Relaxed structures: Cmce CoGe2(201) on Pnma NiSi(001)

2 cells of CoGe2(201) on 5 of NiSi(001), with [11-2] along [120]; the film is strained by +2.2% and −3.8% in the plane and +0.9% along its normal. The learned potential PET-MAD placed the film on the substrate, for up to three pairs of terminations. DFT then relaxed up to 6 Å on each side of the interface, with the rest of the substrate held and the rest of the film rigid, and the same atoms of each slab alone.

The interface (24 Co, 48 Ge, 50 Ni and 50 Si atoms), relaxed in r2SCAN+rVV10:
172
Lattice="-6.657 5.109 0 -3.3285 -10.218 0 0 0 38.4" pbc="T T F"
Si -4.159 -9.282 6.965
Si -7.488 -4.173 6.965
Si -4.159 -4.173 6.965
Si -7.488 0.936 6.965
Si -4.159 0.936 6.965
Ni -5.825 -7.796 7.382
Ni -9.154 -2.687 7.382
Ni -5.825 -2.687 7.382
Ni -2.497 -2.687 7.382
Ni -5.825 2.421 7.382
Ni -9.153 -5.196 8.044
Ni -5.824 -5.196 8.044
Ni -2.496 -5.196 8.044
Ni -5.824 -0.087 8.044
Ni -2.496 -0.087 8.044
Si -7.489 -6.755 8.52
Si -4.161 -6.755 8.52
Si -7.489 -1.646 8.52
Si -4.161 -1.646 8.52
Si -0.832 -1.646 8.52
Si -9.153 -3.497 9.537
Si -5.825 -3.497 9.537
Si -2.496 -3.497 9.537
Si -5.825 1.612 9.537
Si -2.496 1.612 9.537
Ni -7.49 -5.085 10.092
Ni -4.161 -5.085 10.092
Ni -7.49 0.024 10.092
Ni -4.161 0.024 10.092
Ni -0.833 0.024 10.092
Ni -4.161 -7.619 10.752
Ni -7.489 -2.51 10.752
Ni -4.161 -2.51 10.752
Ni -0.832 -2.51 10.752
Ni -4.161 2.599 10.752
Si -5.824 -6.025 11.349
Si -2.496 -6.025 11.349
Si -5.824 -0.916 11.349
Si -2.496 -0.916 11.349
Si -5.824 4.193 11.349
Si -4.161 -9.304 12.264
Si -7.489 -4.195 12.264
Si -4.161 -4.195 12.264
Si -7.489 0.914 12.264
Si -4.161 0.914 12.264
Ni -5.825 -7.705 12.852
Ni -9.153 -2.595 12.852
Ni -5.825 -2.595 12.852
Ni -2.496 -2.595 12.852
Ni -5.825 2.513 12.852
Ni -9.153 -5.15 13.535
Ni -5.825 -5.15 13.535
Ni -2.496 -5.15 13.535
Ni -5.825 -0.041 13.535
Ni -2.496 -0.041 13.535
Si -7.489 -6.749 14.123
Si -4.161 -6.749 14.123
Si -7.489 -1.64 14.123
Si -4.161 -1.64 14.123
Si -0.832 -1.64 14.123
Si -9.149 -3.498 15.042
Si -5.812 -3.468 15.022
Si -2.51 -3.461 15.046
Si -5.848 1.617 15.057
Si -2.473 1.654 15.064
Ni -7.462 -5.075 15.602
Ni -4.113 0.027 15.63
Ni -4.143 -5.064 15.662
Ni -7.525 0.042 15.677
Ni -0.896 0.02 15.725
Ni -4.079 -7.661 16.311
Ni -7.472 -2.514 16.258
Ni -4.18 -2.524 16.32
Ni -0.869 -2.525 16.316
Ni -4.195 2.603 16.257
Si -5.787 -6.065 16.878
Si -5.82 -0.926 16.878
Si -5.833 4.188 16.901
Si -2.504 -6.012 16.962
Si -2.532 -0.977 17.028
Si -7.395 -4.268 17.728
Si -4.23 1.012 17.783
Si -4.259 -4.081 17.945
Si -7.5 0.862 17.937
Si -4.072 -9.288 18.025
Ni -5.814 -7.788 18.232
Ni -8.869 -2.611 18.369
Ni -6.075 -2.59 18.442
Ni -6.045 2.554 18.42
Ni -2.292 -2.593 18.683
Ni -5.657 -0.081 19.042
Ni -5.858 -5.292 19.143
Ni -8.878 -5.211 19.062
Ni -2.68 -5.178 19.134
Ni -2.858 -0.139 19.159
Si -4.1 -7.006 19.39
Si -4.335 -1.9 19.624
Si -4.108 3.105 19.588
Si -7.523 -1.244 19.672
Si -0.767 -1.115 19.701
Ge -7.489 -4.664 20.988
Co -5.404 -3.475 21.1
Ge -2.867 -3.097 21.231
Ge -5.847 0.473 21.287
Co -3.731 1.568 21.301
Ge -4 -5.417 21.414
Ge -4.629 -8.151 21.465
Co -9.842 -5.083 21.507
Ge -2.3 -0.308 21.514
Co -8.253 0.046 21.518
Ge -5.52 3.05 21.832
Ge -7.232 -2.135 21.913
Ge -9.077 -3.309 23.01
Ge -7.428 1.77 23.021
Ge -4.965 -2.398 23.296
Co -2.635 -1.782 23.319
Ge -6.636 -7.477 23.378
Co -4.298 -6.797 23.399
Co -8.15 -5.543 23.374
Ge -5.857 -4.921 23.383
Co -6.532 -0.435 23.383
Ge -4.178 0.157 23.421
Ge -0.597 -0.487 23.733
Ge -2.261 -5.609 23.779
Ge -4.679 -8.685 24.975
Ge -2.998 -3.584 25
Co -0.982 -2.296 25.228
Co -2.67 -7.444 25.262
Ge -5.257 3.397 25.348
Ge -7.776 -4.232 25.365
Co -5.406 -3.632 25.375
Ge -6.936 -1.717 25.356
Ge -6.114 0.873 25.374
Co -3.74 1.45 25.394
Ge -4.54 -5.891 25.688
Ge -2.859 -0.798 25.668
Ge -6.29 -7.1 26.941
Ge -4.626 -1.991 26.941
Ge -3.054 -8.76 27.271
Ge -2.241 -6.178 27.294
Co -3.737 -4.244 27.25
Ge -1.39 -3.651 27.271
Ge -0.577 -1.069 27.294
Co -2.073 0.865 27.25
Co -8.229 -5.549 27.351
Co -6.565 -0.44 27.351
Ge -6.161 -4.287 27.63
Ge -4.496 0.822 27.63
Ge -6.874 -2.283 28.93
Ge -5.21 2.826 28.93
Co -6.497 -6.119 29.106
Co -4.832 -1.01 29.106
Ge -5.001 -8.014 29.248
Co -2.667 -7.472 29.226
Ge -3.337 -2.905 29.248
Co -1.002 -2.363 29.226
Ge -4.157 -5.506 29.275
Ge -2.492 -0.398 29.275
Ge -8.389 -4.661 29.671
Ge -6.724 0.448 29.671
Ge -2.062 -5.941 30.991
Ge -0.398 -0.832 30.991
Co -7.584 -2.937 31.051
Co -5.92 2.172 31.051
Ge -6.911 -7.385 31.247
Co -3.742 -4.163 31.158
Ge -5.247 -2.276 31.247
Co -2.078 0.946 31.158
Ge -6.073 -4.87 31.254
Ge -4.409 0.239 31.254
Ge -3.221 -8.505 31.519
Ge -1.557 -3.396 31.519

The strained slab of Cmce CoGe2(201) alone (24 Co and 48 Ge atoms), relaxed in r2SCAN+rVV10:
72
Lattice="-6.657 5.109 0 -3.3285 -10.218 0 0 0 24" pbc="T T F"
Ge -7.663 -4.583 6.776
Ge -5.999 0.527 6.776
Ge -4.858 -8.082 7.065
Ge -3.994 -5.564 7.092
Co -5.532 -3.687 7.135
Ge -3.194 -2.973 7.065
Ge -2.33 -0.455 7.092
Co -3.868 1.422 7.135
Co -3.327 -10.022 7.228
Co -1.663 -4.913 7.228
Ge -7.218 -1.936 7.337
Ge -5.554 3.173 7.337
Ge -9.153 -3.195 8.601
Ge -7.489 1.914 8.601
Ge -6.737 -7.444 9.039
Ge -5.073 -2.335 9.039
Co -8.241 -5.471 9.065
Ge -5.889 -4.933 9.08
Co -6.577 -0.362 9.065
Ge -4.225 0.176 9.08
Co -4.39 -6.835 9.208
Co -2.725 -1.726 9.208
Ge -2.352 -5.561 9.379
Ge -0.688 -0.452 9.379
Ge -4.704 -8.671 10.693
Ge -3.04 -3.562 10.693
Co -2.647 -7.41 10.925
Co -0.983 -2.301 10.925
Ge -7.817 -4.203 11.038
Ge -6.965 -1.672 11.022
Ge -6.153 0.906 11.038
Ge -5.301 3.437 11.022
Co -5.46 -3.614 11.073
Co -3.795 1.495 11.073
Ge -4.575 -5.862 11.382
Ge -2.91 -0.753 11.382
Ge -6.33 -7.07 12.625
Ge -4.666 -1.961 12.625
Co -3.776 -4.215 12.934
Co -2.112 0.895 12.934
Ge -3.094 -8.73 12.954
Ge -2.281 -6.148 12.977
Co -8.269 -5.519 13.034
Ge -1.429 -3.621 12.954
Ge -0.617 -1.039 12.977
Co -6.605 -0.41 13.034
Ge -6.2 -4.257 13.314
Ge -4.536 0.852 13.314
Ge -6.914 -2.254 14.614
Ge -5.249 2.855 14.614
Co -6.536 -6.09 14.79
Co -4.872 -0.981 14.79
Ge -5.041 -7.985 14.931
Co -2.706 -7.442 14.909
Ge -3.377 -2.876 14.931
Co -1.042 -2.333 14.909
Ge -4.196 -5.477 14.958
Ge -2.532 -0.368 14.958
Ge -8.429 -4.631 15.354
Ge -6.764 0.478 15.354
Ge -2.102 -5.912 16.674
Co -7.624 -2.907 16.735
Ge -0.438 -0.803 16.674
Co -5.96 2.202 16.735
Co -3.782 -4.133 16.841
Co -2.117 0.976 16.841
Ge -6.951 -7.355 16.931
Ge -6.113 -4.84 16.937
Ge -5.286 -2.246 16.931
Ge -4.448 0.269 16.937
Ge -3.261 -8.476 17.202
Ge -1.597 -3.367 17.202
